Relaxed crystal structures

Sr2Pt2Cd (Immm), relaxed in PBE:
{"group": "Immm", "cell": {"a": 4.581, "b": 6.038, "c": 9.214}, "sites": [["Sr", "4i", 0, 0, 0.299], ["Pt", "4g", 0, 0.2744, 0], ["Cd", "2b", 0, 0.5, 0.5]]}

Sr2Pt2Al (Immm), relaxed in PBE:
{"group": "Immm", "cell": {"a": 4.232, "b": 5.884, "c": 9.753}, "sites": [["Sr", "4i", 0, 0, 0.3062], ["Pt", "4g", 0, 0.2467, 0], ["Al", "2b", 0, 0.5, 0.5]]}

Sr2Pt2Zn (Immm), relaxed in PBE:
{"group": "Immm", "cell": {"a": 4.383, "b": 5.831, "c": 9.368}, "sites": [["Sr", "4i", 0, 0, 0.3043], ["Pt", "4g", 0, 0.2539, 0], ["Zn", "2b", 0, 0.5, 0.5]]}

Sr2Pd2Al (Immm), relaxed in PBE:
{"group": "Immm", "cell": {"a": 4.261, "b": 5.995, "c": 9.823}, "sites": [["Sr", "4i", 0, 0, 0.3065], ["Pd", "4g", 0, 0.2401, 0], ["Al", "2b", 0, 0.5, 0.5]]}

Ba2Pt2Cd (Immm), relaxed in PBE:
{"group": "Immm", "cell": {"a": 4.741, "b": 6.084, "c": 9.685}, "sites": [["Ba", "4i", 0, 0, 0.3021], ["Pt", "4g", 0, 0.2663, 0], ["Cd", "2b", 0, 0.5, 0.5]]}

Ba2Pt2Al (Immm), relaxed in PBE:
{"group": "Immm", "cell": {"a": 4.314, "b": 5.965, "c": 10.471}, "sites": [["Ba", "4i", 0, 0, 0.3133], ["Pt", "4g", 0, 0.2391, 0], ["Al", "2b", 0, 0.5, 0.5]]}

K2Pt2Sn (Immm), relaxed in PBE:
{"group": "Immm", "cell": {"a": 4.306, "b": 5.764, "c": 11.138}, "sites": [["K", "4i", 0, 0, 0.2935], ["Pt", "4g", 0, 0.2723, 0], ["Sn", "2b", 0, 0.5, 0.5]]}

Cs2Pt2Sn (Immm), relaxed in PBE:
{"group": "Immm", "cell": {"a": 4.315, "b": 5.811, "c": 13.544}, "sites": [["Cs", "4i", 0, 0, 0.3155], ["Pt", "4g", 0, 0.2736, 0], ["Sn", "2b", 0, 0.5, 0.5]]}

Rb2Pt2Sn (Immm), relaxed in PBE:
{"group": "Immm", "cell": {"a": 4.372, "b": 5.759, "c": 11.82}, "sites": [["Rb", "4i", 0, 0, 0.2968], ["Pt", "4g", 0, 0.2704, 0], ["Sn", "2b", 0, 0.5, 0.5]]}

Cs2Pt2Pb (Immm), relaxed in PBE:
{"group": "Immm", "cell": {"a": 4.417, "b": 5.997, "c": 13.014}, "sites": [["Cs", "4i", 0, 0, 0.3095], ["Pt", "4g", 0, 0.2838, 0], ["Pb", "2b", 0, 0.5, 0.5]]}

Sr2Pt2In (Immm), relaxed in PBE:
{"group": "Immm", "cell": {"a": 4.569, "b": 5.993, "c": 9.402}, "sites": [["Sr", "4i", 0, 0, 0.3018], ["Pt", "4g", 0, 0.267, 0], ["In", "2b", 0, 0.5, 0.5]]}

Cs2Pt2Ge (Immm), relaxed in PBE:
{"group": "Immm", "cell": {"a": 3.991, "b": 5.486, "c": 21.894}, "sites": [["Cs", "4i", 0, 0, 0.3784], ["Pt", "4g", 0, 0.2633, 0], ["Ge", "2b", 0, 0.5, 0.5]]}
